Relaxed structures from a DFT study of interstitial H near the interface of monoclinic HfO2(001) on amorphous SiO2

They can include metastable forms and reference structures, such as a clean host or a free molecule. Learned potentials proposed many of the starting structures, and made any amorphous part.

A periodic cell (HHf50O178Si39, charge -1), relaxed in r2SCAN:
268
Lattice="11.4649 0 0 0.1224 11.5557 0 0 0 26.6217" pbc="T T T"
O 0.44 4.123 0.009
O 10.227 1.92 0.129
O 1.164 6.701 0.139
O 7.876 8.869 0.089
O 3.751 11.043 0.053
O 6.162 4.248 0.326
O 9.619 5.351 0.488
O 0.602 9.311 0.511
O 5.395 7.131 0.584
O 7.394 0.195 0.665
O 2.838 2.513 0.76
Hf 3.517 6.695 0.791
Hf 0.776 2.152 1.043
Hf 9.984 9.049 0.99
Hf 5.584 11.509 0.975
Hf 7.794 4.486 1.246
Hf 9.063 0.783 1.403
Hf 4.753 3.271 1.439
Hf 2.47 10.095 1.426
Hf 0.124 5.547 1.551
Hf 6.79 7.95 1.625
O 1.233 0.275 1.717
O 8.243 2.669 1.863
O 3.721 5 1.898
O 5.907 9.706 1.925
O 10.625 7.356 1.975
O 5.499 1.489 2.434
O 7.732 6.175 2.429
O 10.122 10.69 2.403
O 0.928 3.775 2.496
O 3.3 8.392 2.503
O 10.84 1.728 2.696
O 8.596 8.666 2.705
O 3.948 11.03 2.711
O 1.651 6.293 2.791
O 6.322 4.04 2.859
O 10.291 5.094 3.184
O 1.293 9.755 3.246
O 8.121 0.551 3.331
O 3.611 2.907 3.325
O 5.845 7.548 3.446
Hf 0.358 11.553 3.594
Hf 7.164 2.314 3.73
Hf 2.608 4.647 3.692
Hf 9.497 6.968 3.673
Hf 4.83 9.339 3.717
Hf 3.966 1.082 4.061
Hf 10.897 3.331 4.088
Hf 1.774 7.956 4.067
Hf 8.665 10.291 4.093
Hf 6.301 5.697 4.173
O 1.945 0.798 4.396
O 8.885 3.04 4.509
O 4.322 5.379 4.535
O 11.223 7.57 4.535
O 6.647 10.002 4.477
O 10.554 10.553 5.028
O 5.862 1.311 5.073
O 1.309 3.622 5.091
O 8.212 5.934 5.098
O 3.639 8.238 5.132
O 11.148 1.47 5.319
O 4.355 10.717 5.329
O 6.618 3.772 5.409
O 2.051 6.074 5.403
O 8.949 8.385 5.366
O 10.511 4.401 5.924
O 1.363 8.969 5.899
O 8.278 11.283 5.942
O 3.592 2.026 5.955
O 5.954 6.617 6.056
Hf 1.578 1.742 6.276
Hf 8.508 4.062 6.331
Hf 10.856 8.625 6.316
Hf 6.27 10.962 6.287
Hf 3.918 6.357 6.37
Hf 9.907 0.417 6.684
Hf 5.324 2.752 6.731
Hf 3.097 9.652 6.718
Hf 0.766 5.065 6.764
Hf 7.703 7.352 6.775
O 2.119 11.439 7.028
O 8.974 2.24 7.13
O 6.717 9.128 7.111
O 4.375 4.541 7.16
O 11.31 6.861 7.223
O 10.879 10.281 7.631
O 6.215 1.05 7.675
O 1.65 3.361 7.71
O 8.576 5.663 7.759
O 4 7.97 7.76
O 0.097 1.299 7.943
O 4.775 10.53 7.924
O 7.025 3.632 8.005
O 2.441 5.928 8.041
O 9.349 8.201 8.034
O 8.834 0.09 8.522
O 1.996 9.301 8.498
O 4.289 2.444 8.567
O 11.14 4.708 8.612
O 6.664 7.038 8.689
Hf 7.913 1.876 8.9
Hf 5.664 8.812 8.932
Hf 1.083 11.116 8.863
Hf 3.317 4.218 8.975
Hf 10.225 6.521 9.056
Hf 4.705 0.6 9.283
Hf 9.374 9.84 9.345
Hf 0.157 2.901 9.363
Hf 7.097 5.209 9.425
Hf 2.488 7.564 9.441
O 2.701 0.26 9.661
O 7.387 9.544 9.731
O 9.635 2.445 9.875
O 5.09 4.901 9.872
O 0.522 7.11 9.913
O 11.251 10.129 10.197
O 6.59 0.843 10.262
O 2.016 3.179 10.306
O 8.956 5.381 10.393
O 4.42 7.738 10.392
O 0.454 0.995 10.541
O 7.327 3.298 10.543
O 5.129 10.238 10.511
O 2.819 5.606 10.642
O 9.678 7.917 10.735
O 4.314 1.615 11.084
O 2.101 8.851 11.102
O 8.963 10.961 11.141
O 11.247 3.883 11.259
Hf 2.307 1.217 11.522
O 6.707 6.128 11.536
Hf 9.207 3.637 11.587
Hf 4.702 5.931 11.632
Hf 7.052 10.471 11.602
Hf 0.102 8.26 11.7
Hf 6.125 2.203 11.797
Hf 10.747 11.543 11.826
Hf 3.841 9.476 11.893
Hf 1.547 4.598 12.033
Hf 8.398 7.043 12.387
O 7.518 8.775 12.384
O 3.011 11.151 12.355
O 4.998 3.862 12.499
O 1.448 6.893 12.572
O 11.009 9.845 12.708
O 9.634 1.662 12.798
O 2.53 2.897 12.85
O 7.202 0.674 12.884
O 3.992 7.737 13.014
O 0.691 0.684 13.146
O 7.602 3.081 13.057
O 9.342 4.954 13.089
O 5.44 10.514 13.096
O 10.469 7.092 13.189
O 3.276 5.413 13.282
O 4.769 1.603 13.622
Si 8.245 1.711 13.649
Si 3.986 3.105 13.55
Si 2.699 6.905 13.595
O 0.468 4.796 13.662
Si 10.578 5.598 13.938
Si 5.016 0.053 14.251
O 1.59 9.859 14.276
O 8.031 6.945 14.372
Si 0.823 11.325 14.469
O 10.768 11.067 15.034
O 3.863 3.526 15.064
O 2.271 7.433 15.072
O 3.909 11.065 15.11
O 8.197 1.677 15.275
O 6.132 0.244 15.394
O 10.38 5.4 15.537
Si 1.582 8.829 15.542
O 8.924 9.152 15.506
O 1.502 0.444 15.731
Si 8.197 7.704 15.768
O 11.491 8.686 15.944
Si 10.311 9.816 15.974
Si 6.88 1.393 16.233
Si 2.88 11.155 16.337
O 5.995 2.757 16.408
Si 4.603 3.603 16.485
O 6.759 7.895 16.464
O 2.411 9.627 16.702
O 4.778 5.183 16.768
O 9.031 6.958 16.973
Si 10.237 5.893 17.067
O 3.55 2.996 17.535
O 10.157 10.379 17.464
O 3.394 0.35 17.608
O 0.142 6.603 17.552
O 7.177 0.802 17.706
O 4.546 7.726 17.661
Si 6.054 8.335 17.835
Si 4.178 6.163 17.921
O 6.282 9.925 17.93
O 2.594 6.002 18.082
O 9.985 4.734 18.212
Si 3.088 1.734 18.415
O 1.505 1.784 18.711
Si 7.005 11.122 18.747
Si 1.19 6.397 18.756
Si 10.039 10.628 19.042
O 4.912 5.664 19.269
O 6.572 7.706 19.254
O 10.738 0.412 19.397
O 8.451 10.735 19.388
O 1.335 7.75 19.608
O 3.995 1.794 19.736
Si 10.679 4.431 19.682
O 0.635 5.213 19.706
Si 0.359 1.521 19.834
O 10.729 9.403 19.85
O 5.943 11.458 19.909
O 10.969 2.876 19.97
Si 6.06 6.423 20.11
O 7.317 5.451 20.336
O 1.773 10.174 20.418
Si 0.701 8.951 20.463
Si 4.801 0.829 20.755
O 9.765 4.945 20.914
O 1.143 1.055 21.188
O 3.618 0.01 21.535
O 5.358 6.772 21.542
Si 8.293 5.024 21.555
Si 2.135 11.275 21.572
O 5.801 1.688 21.677
O 0.487 8.509 22.008
O 7.813 3.563 22.124
O 5.317 4.171 22.053
Si 6.328 2.98 22.485
Si 4.99 5.638 22.651
O 8.198 6.203 22.689
O 1.595 10.652 22.978
O 3.491 5.58 23.183
Si 0.658 9.364 23.379
O 5.927 5.875 23.947
O 10.682 9.844 23.908
Si 7.327 6.648 24.004
O 6.27 2.569 24.053
O 7.045 8.221 24.23
O 10.013 0.747 24.326
O 1.554 4.441 24.253
O 4.417 0.639 24.388
O 10.746 3.157 24.439
Si 3.113 4.709 24.517
O 8.217 10.461 24.511
O 3.853 3.262 24.634
O 1.22 8.407 24.553
O 10.74 5.681 24.729
Si 9.756 10.81 24.799
Si 4.948 2.075 24.882
Si 4.201 10.613 24.947
Si 0.171 4.371 25.023
Si 10.871 1.759 25.226
O 8.129 6.115 25.304
Si 7.23 9.449 25.291
O 0.917 1.482 25.706
O 5.867 10.249 25.684
O 3.441 5.57 25.817
Si 9.673 6.3 25.759
O 10.118 7.811 26.001
Si 1.302 8.196 26.147
O 9.948 10.768 26.417
O 5.196 1.858 26.486
H 2.963 2.041 26.546
O 2.848 8.534 26.596

A periodic cell (HHf50O178Si39, net moment 1 μB), relaxed in r2SCAN:
268
Lattice="11.4649 0 0 0.1224 11.5557 0 0 0 26.6217" pbc="T T T"
O 0.435 4.041 0.025
O 10.468 1.812 0.094
O 1.094 6.781 0.147
O 2.862 8.652 0.092
O 7.914 8.834 0.113
O 3.436 11.335 0.088
O 6.188 4.152 0.309
O 2.769 2.315 0.52
O 9.646 5.319 0.522
O 0.576 9.349 0.497
O 7.435 0.245 0.626
O 5.412 7.039 0.749
Hf 5.661 11.392 0.7
H 2.244 4.926 0.799
Hf 3.503 6.789 0.96
Hf 9.987 9.011 0.973
Hf 0.76 2.225 1.216
Hf 7.793 4.481 1.249
Hf 9.112 0.77 1.398
Hf 4.775 3.175 1.408
Hf 0.17 5.584 1.554
Hf 2.4 10.108 1.551
Hf 6.81 7.968 1.67
O 1.186 0.316 1.777
O 8.322 2.671 1.816
O 3.758 4.925 1.84
O 5.863 9.72 1.898
O 10.65 7.358 1.997
O 5.489 1.439 2.374
O 10.131 10.682 2.397
O 0.934 3.765 2.538
O 7.746 6.159 2.459
O 3.289 8.367 2.565
O 10.812 1.747 2.74
O 8.614 8.657 2.719
O 6.322 4.003 2.836
O 1.718 6.278 2.807
O 3.87 10.973 2.765
O 3.553 2.846 3.239
O 10.345 5.111 3.211
O 8.145 0.545 3.29
O 1.249 9.739 3.274
O 5.882 7.567 3.497
Hf 0.211 0.005 3.658
Hf 7.162 2.283 3.704
Hf 2.634 4.613 3.721
Hf 9.509 6.963 3.699
Hf 4.843 9.347 3.747
Hf 3.978 1.05 4.036
Hf 1.78 7.937 4.13
Hf 8.672 10.287 4.098
Hf 10.87 3.357 4.15
Hf 6.325 5.68 4.178
O 1.942 0.78 4.411
O 8.869 3.037 4.509
O 4.335 5.366 4.509
O 6.66 10.02 4.462
O 11.238 7.547 4.563
O 5.871 1.308 5.043
O 10.553 10.546 5.046
O 1.318 3.63 5.104
O 8.23 5.922 5.111
O 3.654 8.241 5.16
O 11.155 1.465 5.339
O 4.376 10.719 5.347
O 6.614 3.772 5.398
O 2.071 6.071 5.416
O 8.959 8.38 5.372
O 3.601 2.042 5.912
O 1.369 8.969 5.922
O 8.285 11.292 5.93
O 10.508 4.385 5.957
O 5.967 6.586 6.059
Hf 1.596 1.73 6.291
Hf 10.857 8.613 6.344
Hf 6.286 10.954 6.3
Hf 8.49 4.053 6.354
Hf 3.936 6.349 6.388
Hf 9.91 0.411 6.711
Hf 5.325 2.743 6.725
Hf 3.115 9.646 6.747
Hf 0.78 5.059 6.793
Hf 7.71 7.341 6.79
O 2.145 11.439 7.043
O 8.978 2.232 7.134
O 6.722 9.117 7.104
O 4.377 4.528 7.154
O 11.325 6.853 7.239
O 10.888 10.271 7.644
O 6.219 1.042 7.663
O 1.659 3.347 7.715
O 8.585 5.649 7.773
O 4.013 7.951 7.773
O 4.788 10.514 7.935
O 0.106 1.285 7.952
O 7.025 3.622 8.005
O 2.452 5.913 8.048
O 9.358 8.188 8.035
O 8.834 0.077 8.524
O 4.285 2.424 8.549
O 2.012 9.291 8.51
O 11.158 4.702 8.627
O 6.675 7.028 8.691
Hf 7.919 1.868 8.911
Hf 5.674 8.801 8.948
Hf 1.094 11.107 8.88
Hf 3.329 4.203 8.985
Hf 10.237 6.511 9.075
Hf 4.711 0.59 9.291
Hf 0.167 2.888 9.377
Hf 7.106 5.2 9.444
Hf 9.387 9.826 9.359
Hf 2.501 7.55 9.461
O 2.713 0.243 9.672
O 7.399 9.532 9.728
O 9.643 2.433 9.875
O 5.1 4.885 9.871
O 0.535 7.096 9.926
O 11.266 10.12 10.206
O 6.598 0.833 10.258
O 2.029 3.167 10.308
O 8.971 5.377 10.41
O 4.436 7.726 10.4
O 0.465 0.984 10.546
O 7.339 3.287 10.545
O 5.142 10.225 10.518
O 2.834 5.595 10.647
O 9.694 7.915 10.73
O 4.324 1.61 11.079
O 2.117 8.839 11.113
O 8.974 10.951 11.14
O 11.259 3.862 11.267
Hf 2.318 1.201 11.533
O 6.719 6.107 11.529
Hf 9.221 3.619 11.6
Hf 4.713 5.913 11.643
Hf 7.065 10.454 11.607
Hf 0.12 8.248 11.714
Hf 6.137 2.188 11.802
Hf 10.756 11.531 11.834
Hf 3.861 9.46 11.908
Hf 1.559 4.585 12.042
Hf 8.418 7.022 12.379
O 7.531 8.751 12.373
O 3.035 11.139 12.362
O 5.01 3.844 12.499
O 1.467 6.876 12.577
O 11.008 9.832 12.714
O 9.645 1.651 12.802
O 7.216 0.66 12.886
O 2.54 2.881 12.85
O 4.011 7.711 13.017
O 0.706 0.662 13.141
O 7.612 3.066 13.059
O 9.359 4.93 13.101
O 5.467 10.495 13.094
O 10.489 7.068 13.175
O 3.29 5.391 13.286
O 4.778 1.58 13.617
Si 3.997 3.085 13.55
Si 2.717 6.884 13.602
Si 8.255 1.698 13.655
O 0.484 4.779 13.67
Si 10.594 5.583 13.946
Si 5.035 0.031 14.251
O 1.601 9.829 14.268
O 8.077 6.929 14.36
Si 0.841 11.3 14.464
O 10.791 11.052 15.044
O 3.872 3.501 15.061
O 2.288 7.407 15.078
O 3.934 11.007 15.095
O 8.208 1.669 15.279
O 6.142 0.239 15.398
O 10.408 5.4 15.548
Si 1.591 8.802 15.539
O 8.938 9.148 15.515
O 1.536 0.425 15.709
Si 8.223 7.691 15.755
O 11.499 8.655 15.931
Si 10.332 9.798 15.981
Si 6.891 1.386 16.238
Si 2.902 11.12 16.316
O 6.001 2.745 16.42
O 6.763 7.867 16.406
Si 4.607 3.588 16.483
O 2.414 9.604 16.699
O 4.779 5.169 16.754
O 9.046 6.952 16.974
Si 10.258 5.893 17.078
O 3.543 2.984 17.527
O 10.206 10.349 17.479
O 3.423 0.328 17.574
O 0.164 6.601 17.569
O 4.567 7.719 17.646
O 7.199 0.793 17.709
Si 6.078 8.326 17.778
Si 4.202 6.154 17.911
O 6.315 9.913 17.866
O 2.623 5.989 18.106
O 10.005 4.735 18.228
Si 3.082 1.702 18.376
O 1.502 1.723 18.681
Si 7.026 11.09 18.719
Si 1.215 6.39 18.769
Si 10.059 10.601 19.053
O 4.977 5.662 19.242
O 6.645 7.704 19.182
O 10.738 0.392 19.432
O 8.464 10.696 19.376
O 1.374 7.745 19.617
O 3.974 1.744 19.706
Si 10.707 4.415 19.688
O 0.653 5.214 19.727
Si 0.378 1.494 19.831
O 10.762 9.392 19.879
O 5.938 11.388 19.876
O 11.011 2.861 19.964
Si 6.133 6.439 20.052
O 7.378 5.464 20.324
O 1.818 10.169 20.439
Si 0.743 8.945 20.471
Si 4.818 0.796 20.697
O 9.794 4.883 20.944
O 1.178 1.045 21.191
O 5.845 1.716 21.526
O 5.444 6.823 21.48
O 3.67 0.015 21.571
Si 8.322 5.029 21.561
Si 2.184 11.278 21.58
O 5.209 4.194 21.979
O 0.555 8.505 22.024
O 7.744 3.608 22.154
Si 6.244 3.011 22.38
Si 5.012 5.697 22.563
O 8.277 6.205 22.7
O 1.676 10.654 23.011
O 3.518 5.814 23.107
Si 0.726 9.36 23.385
O 6.056 2.498 23.915
O 5.978 5.823 23.856
O 10.74 9.796 23.93
Si 7.367 6.604 24
O 10.113 0.68 24.32
O 7.075 8.165 24.262
O 11.196 2.967 24.383
O 1.689 4.654 24.384
O 8.247 10.406 24.497
O 3.526 1.45 24.593
Si 3.195 5.174 24.571
O 1.342 8.452 24.57
O 10.678 5.502 24.731
Si 9.779 10.749 24.794
Si 4.805 2.445 24.916
O 4.135 3.906 24.965
Si 0.283 4.342 25.037
Si 11.069 1.601 25.195
O 8.122 6.027 25.318
Si 7.244 9.409 25.303
O 1.116 1.086 25.667
O 3.417 6.244 25.704
O 5.912 10.195 25.727
Si 9.671 6.225 25.767
Si 2.751 1.111 25.981
O 10.109 7.742 25.981
Si 1.361 8.26 26.168
O 5.215 1.83 26.381
O 9.946 10.752 26.413

A periodic cell (HHf50O178Si39, charge +1), relaxed in r2SCAN:
268
Lattice="11.4649 0 0 0.1224 11.5557 0 0 0 26.6217" pbc="T T T"
O 10.477 1.864 0.113
O 0.602 4.108 0.07
O 2.867 8.673 0.072
O 7.928 8.816 0.118
O 3.44 11.327 0.083
O 1.183 6.762 0.225
O 6.187 4.123 0.281
O 2.781 2.294 0.53
O 9.673 5.295 0.539
O 0.578 9.332 0.517
O 7.435 0.231 0.634
Hf 5.667 11.354 0.664
H 2.737 4.4 0.89
Hf 3.488 6.886 0.946
O 5.413 6.919 0.89
Hf 9.983 9.026 0.987
Hf 0.754 2.214 1.235
Hf 7.783 4.491 1.232
Hf 9.107 0.782 1.406
Hf 4.829 3.096 1.369
O 3.425 4.774 1.469
Hf 0.121 5.601 1.606
Hf 2.394 10.124 1.562
Hf 6.821 7.97 1.696
O 1.177 0.316 1.784
O 8.308 2.689 1.81
O 5.825 9.696 1.872
O 10.643 7.369 2.021
O 5.49 1.415 2.356
O 10.123 10.69 2.409
O 7.755 6.15 2.469
O 0.919 3.768 2.556
O 3.281 8.38 2.557
O 10.803 1.748 2.747
O 8.603 8.666 2.724
O 6.277 4.011 2.798
O 1.754 6.253 2.797
O 3.856 10.982 2.773
O 3.591 2.898 3.222
O 10.342 5.123 3.246
O 8.147 0.569 3.295
O 1.245 9.743 3.285
O 5.931 7.608 3.538
Hf 0.198 0.005 3.677
Hf 7.145 2.297 3.705
Hf 9.486 6.978 3.733
Hf 2.557 4.582 3.778
Hf 4.837 9.361 3.758
Hf 3.96 1.067 4.038
Hf 1.767 7.936 4.138
Hf 8.661 10.305 4.11
Hf 10.838 3.347 4.176
Hf 6.313 5.686 4.175
O 1.927 0.811 4.399
O 4.296 5.428 4.372
O 6.645 10.064 4.44
O 8.846 3.049 4.506
O 11.232 7.543 4.57
O 5.856 1.325 5.033
O 1.298 3.629 5.121
O 8.222 5.931 5.123
O 3.643 8.247 5.149
O 10.546 10.55 5.055
O 11.142 1.469 5.345
O 4.363 10.732 5.346
O 6.591 3.788 5.375
O 2.053 6.059 5.416
O 8.948 8.388 5.371
O 3.581 2.047 5.903
O 1.361 8.957 5.924
O 8.273 11.291 5.935
O 10.489 4.373 5.974
O 5.944 6.557 6.053
Hf 1.581 1.724 6.312
Hf 6.271 10.96 6.307
Hf 8.466 4.059 6.369
Hf 3.919 6.36 6.378
Hf 10.844 8.616 6.357
Hf 9.895 0.413 6.73
Hf 5.312 2.748 6.723
Hf 0.756 5.064 6.825
Hf 7.69 7.341 6.8
Hf 3.104 9.648 6.753
O 2.127 11.435 7.034
O 8.955 2.233 7.128
O 4.335 4.524 7.104
O 6.693 9.111 7.08
O 11.31 6.856 7.246
O 6.202 1.041 7.656
O 1.64 3.342 7.719
O 10.876 10.266 7.651
O 8.57 5.645 7.779
O 4 7.942 7.757
O 4.772 10.512 7.932
O 0.092 1.279 7.956
O 7 3.624 7.993
O 2.437 5.912 8.044
O 9.337 8.188 8.03
O 8.823 0.081 8.528
O 4.275 2.431 8.539
O 2.007 9.293 8.51
O 11.149 4.707 8.639
O 6.663 7.032 8.682
Hf 7.903 1.871 8.916
Hf 1.081 11.104 8.893
Hf 3.314 4.204 8.984
Hf 5.658 8.803 8.951
Hf 10.218 6.516 9.091
Hf 4.695 0.594 9.295
Hf 0.153 2.886 9.391
Hf 9.376 9.823 9.37
Hf 7.091 5.204 9.455
Hf 2.487 7.548 9.47
O 2.698 0.254 9.663
O 7.382 9.538 9.714
O 9.627 2.438 9.868
O 5.084 4.89 9.853
O 0.523 7.095 9.929
O 11.259 10.122 10.21
O 6.586 0.835 10.253
O 2.023 3.172 10.306
O 8.961 5.381 10.416
O 4.427 7.73 10.39
O 7.325 3.289 10.54
O 5.128 10.228 10.513
O 0.452 0.987 10.551
O 2.825 5.599 10.643
O 9.683 7.923 10.723
O 4.311 1.611 11.073
O 2.109 8.833 11.114
O 8.964 10.945 11.14
O 11.249 3.851 11.271
Hf 2.306 1.204 11.541
O 6.706 6.1 11.516
Hf 9.209 3.615 11.608
Hf 4.699 5.909 11.645
Hf 7.053 10.453 11.608
Hf 0.112 8.245 11.723
Hf 6.124 2.185 11.805
Hf 10.747 11.528 11.846
Hf 3.856 9.458 11.911
Hf 1.55 4.585 12.049
O 3.023 11.135 12.348
Hf 8.406 7.017 12.384
O 7.51 8.743 12.357
O 4.999 3.845 12.491
O 1.461 6.872 12.581
O 10.992 9.825 12.717
O 9.634 1.651 12.798
O 7.208 0.657 12.881
O 2.534 2.881 12.854
O 4.009 7.695 13.003
O 0.701 0.655 13.144
O 7.601 3.062 13.056
O 9.349 4.923 13.105
O 5.457 10.498 13.088
O 10.478 7.058 13.163
O 3.28 5.382 13.284
O 4.772 1.582 13.612
Si 3.992 3.09 13.555
Si 2.713 6.878 13.605
Si 8.246 1.695 13.657
O 0.472 4.773 13.667
Si 10.584 5.578 13.95
Si 5.032 0.032 14.252
O 1.599 9.824 14.265
O 8.075 6.925 14.356
Si 0.842 11.296 14.472
O 10.792 11.046 15.048
O 3.881 3.511 15.064
O 2.295 7.404 15.078
O 3.93 11.001 15.086
O 8.205 1.665 15.278
O 6.14 0.237 15.395
O 10.408 5.402 15.549
Si 1.592 8.798 15.539
O 8.941 9.14 15.508
O 1.54 0.421 15.712
Si 8.225 7.685 15.757
O 11.5 8.644 15.925
Si 10.334 9.789 15.982
Si 6.89 1.38 16.242
Si 2.907 11.114 16.317
O 6 2.736 16.425
O 6.762 7.863 16.395
Si 4.609 3.584 16.493
O 2.416 9.599 16.697
O 4.79 5.161 16.776
O 9.047 6.947 16.975
Si 10.262 5.888 17.084
O 3.537 2.974 17.525
O 10.209 10.331 17.482
O 3.439 0.318 17.57
O 0.169 6.594 17.576
O 7.205 0.784 17.71
O 4.577 7.715 17.656
Si 6.088 8.322 17.773
Si 4.214 6.151 17.928
O 6.318 9.909 17.858
O 2.635 5.986 18.116
O 10.011 4.723 18.226
Si 3.088 1.688 18.375
O 1.51 1.689 18.686
Si 7.031 11.08 18.718
Si 1.223 6.373 18.775
Si 10.061 10.578 19.057
O 6.678 7.699 19.167
O 4.992 5.67 19.263
O 10.744 0.362 19.443
O 8.466 10.68 19.377
O 1.37 7.716 19.645
O 3.98 1.733 19.705
Si 10.723 4.388 19.678
O 0.672 5.18 19.717
Si 0.385 1.466 19.834
O 10.759 9.366 19.883
O 5.944 11.374 19.877
O 11.017 2.833 19.955
Si 6.171 6.442 20.046
O 7.41 5.46 20.324
Si 0.736 8.923 20.482
O 1.817 10.142 20.455
Si 4.822 0.781 20.692
O 9.822 4.856 20.945
O 1.18 1.02 21.201
O 5.845 1.705 21.525
O 5.51 6.835 21.488
O 3.677 -0.001 21.572
Si 8.351 5.005 21.554
Si 2.192 11.256 21.585
O 5.228 4.197 21.971
O 0.536 8.498 22.043
O 7.758 3.589 22.147
Si 6.254 3.003 22.363
Si 5.062 5.704 22.551
O 8.328 6.168 22.713
O 1.703 10.629 23.028
O 3.573 5.848 23.104
Si 0.735 9.351 23.397
O 6.052 2.499 23.904
O 6.02 5.802 23.859
Si 7.412 6.574 23.998
O 10.768 9.825 23.966
O 10.107 0.718 24.346
O 7.132 8.139 24.259
O 11.262 2.999 24.435
O 1.736 4.71 24.369
O 8.268 10.409 24.514
O 3.513 1.461 24.592
Si 3.247 5.214 24.561
O 1.32 8.413 24.586
O 10.735 5.509 24.775
Si 9.795 10.775 24.81
Si 4.801 2.449 24.896
O 4.14 3.913 24.986
Si 0.366 4.374 25.073
Si 11.081 1.625 25.213
O 8.154 6.009 25.339
Si 7.275 9.386 25.292
O 1.11 1.072 25.696
O 3.461 6.276 25.708
O 5.927 10.152 25.711
Si 9.701 6.215 25.786
Si 2.748 1.101 25.977
O 10.151 7.726 26.019
Si 1.349 8.241 26.18
O 5.225 1.803 26.358
O 9.959 10.776 26.434
